Relaxed structures: Ag(001) on MgCO3(10−14) (calcite structure)

The metal film is strained to fit the substrate, and the learned potential PET-MAD placed it. DFT then relaxed the substrate's upper half and the film's two nearest planes, with the rest of the film rigid.

The substrate's slab alone (24 C, 24 Mg and 72 O atoms), relaxed in r2SCAN+rVV10:
120
Lattice="-8.6267 0 0 -1.1858 -11.7134 0 0 0 29.335" pbc="T T F"
O -6.266 -11.353 5.5
O -2.427 -10.607 5.5
O -8.747 -7.448 5.5
O -4.908 -6.702 5.5
O -2.6 -3.544 5.5
O -7.388 -2.798 5.5
O -6.986 -8.671 6.12
O -2.785 -8.493 6.12
O -0.839 -4.767 6.12
O -5.265 -4.589 6.12
O -3.32 -0.862 6.12
O -7.746 -0.684 6.12
C -5.211 -11.482 6.169
C -2.095 -9.597 6.169
C -7.691 -7.577 6.169
C -4.575 -5.692 6.169
C -1.545 -3.673 6.169
C -7.056 -1.788 6.169
Mg -7.927 -10.555 6.333
Mg -4.891 -8.545 6.333
Mg -1.781 -6.651 6.333
Mg -7.371 -4.64 6.333
Mg -4.261 -2.746 6.333
Mg -1.225 -0.736 6.333
O -4.797 -10.517 6.953
O -1.046 -9.633 6.952
O -7.278 -6.612 6.953
O -3.526 -5.728 6.952
O -1.131 -2.708 6.953
O -6.007 -1.824 6.952
O -7.341 -10.917 8.247
O -4.968 -7.862 8.246
O -1.194 -7.012 8.247
O -7.448 -3.957 8.246
O -3.675 -3.108 8.247
O -1.302 -0.053 8.246
Mg -4.231 -10.891 8.938
Mg -1.143 -8.962 8.938
Mg -6.711 -6.986 8.938
Mg -3.623 -5.058 8.938
Mg -0.565 -3.082 8.938
Mg -6.103 -1.153 8.938
C -6.987 -9.923 8.982
O -3.231 -9.048 8.958
O -7.676 -8.84 8.958
C -3.918 -7.965 8.981
C -0.841 -6.018 8.982
O -5.711 -5.144 8.958
O -1.53 -4.935 8.958
C -6.398 -4.06 8.981
C -3.321 -2.114 8.982
O -8.191 -1.239 8.958
O -4.01 -1.031 8.958
C -0.252 -0.156 8.981
O -9.71 -10.888 9.723
O -5.948 -10.02 9.723
O -3.564 -6.983 9.723
O -8.429 -6.115 9.723
O -6.044 -3.079 9.723
O -2.282 -2.211 9.723
O -3.619 -11.268 10.908
O -1.223 -8.248 10.908
O -6.099 -7.363 10.908
O -3.704 -4.344 10.908
O -8.58 -3.459 10.908
O -6.184 -0.439 10.908
Mg -9.089 -11.274 11.707
C -3.263 -10.293 11.659
O -8.127 -9.422 11.691
Mg -6.035 -9.293 11.707
O -3.949 -9.209 11.691
C -8.817 -8.34 11.659
Mg -2.943 -7.37 11.707
C -5.743 -6.389 11.659
O -1.98 -5.517 11.691
Mg -8.515 -5.389 11.707
O -6.429 -5.304 11.691
C -2.67 -4.436 11.659
Mg -5.423 -3.465 11.707
C -8.223 -2.484 11.659
O -4.46 -1.613 11.691
Mg -2.369 -1.484 11.707
O -0.282 -1.4 11.691
C -5.151 -0.531 11.659
O -5.991 -11.249 12.395
O -2.215 -10.403 12.395
O -8.471 -7.345 12.395
O -4.696 -6.499 12.395
O -2.325 -3.441 12.395
O -7.176 -2.595 12.395
O -8.529 -11.649 13.69
O -6.136 -8.627 13.69
O -2.383 -7.744 13.69
O -8.616 -4.723 13.69
O -4.863 -3.84 13.69
O -2.47 -0.818 13.69
Mg -5.404 -11.61 14.308
Mg -2.292 -9.718 14.308
Mg -7.884 -7.706 14.308
Mg -4.772 -5.814 14.308
Mg -1.738 -3.801 14.308
Mg -7.253 -1.909 14.308
C -8.118 -10.684 14.474
O -4.398 -9.768 14.522
O -8.824 -9.591 14.522
C -5.088 -8.664 14.474
C -1.972 -6.78 14.474
O -6.878 -5.864 14.522
O -2.678 -5.686 14.522
C -7.568 -4.76 14.474
C -4.452 -2.875 14.474
O -0.732 -1.959 14.522
O -5.158 -1.782 14.522
C -1.421 -0.855 14.474
O -2.275 -11.56 15.144
O -7.064 -10.812 15.144
O -4.756 -7.655 15.144
O -0.917 -6.908 15.144
O -7.236 -3.751 15.144
O -3.397 -3.004 15.144

The strained film alone (48 Ag atoms), relaxed in r2SCAN+rVV10:
48
Lattice="-8.6267 0 0 -1.1858 -11.7134 0 0 0 29.335" pbc="T T F"
Ag -7.093 -9.493 17.487
Ag -4.218 -9.493 17.487
Ag -1.342 -9.493 17.487
Ag -6.797 -6.565 17.487
Ag -3.921 -6.565 17.487
Ag -1.046 -6.565 17.487
Ag -6.5 -3.636 17.487
Ag -3.625 -3.636 17.487
Ag -0.749 -3.636 17.487
Ag -6.204 -0.708 17.487
Ag -3.328 -0.708 17.487
Ag -0.453 -0.708 17.487
Ag -8.678 -10.956 19.481
Ag -5.803 -10.956 19.481
Ag -2.927 -10.956 19.481
Ag -8.382 -8.028 19.481
Ag -5.506 -8.028 19.481
Ag -2.631 -8.028 19.481
Ag -8.085 -5.1 19.481
Ag -5.21 -5.1 19.481
Ag -2.334 -5.1 19.481
Ag -7.789 -2.171 19.481
Ag -4.913 -2.171 19.481
Ag -2.038 -2.171 19.481
Ag -7.088 -9.489 21.508
Ag -4.212 -9.489 21.508
Ag -1.337 -9.489 21.508
Ag -6.792 -6.56 21.508
Ag -3.916 -6.56 21.508
Ag -1.04 -6.56 21.508
Ag -6.495 -3.632 21.508
Ag -3.62 -3.632 21.508
Ag -0.744 -3.632 21.508
Ag -6.199 -0.704 21.508
Ag -3.323 -0.704 21.508
Ag -0.448 -0.704 21.508
Ag -8.674 -10.953 23.546
Ag -5.799 -10.953 23.546
Ag -2.923 -10.953 23.546
Ag -8.378 -8.024 23.546
Ag -5.502 -8.024 23.546
Ag -2.626 -8.024 23.546
Ag -8.081 -5.096 23.546
Ag -5.206 -5.096 23.546
Ag -2.33 -5.096 23.546
Ag -7.785 -2.168 23.546
Ag -4.909 -2.168 23.546
Ag -2.034 -2.168 23.546
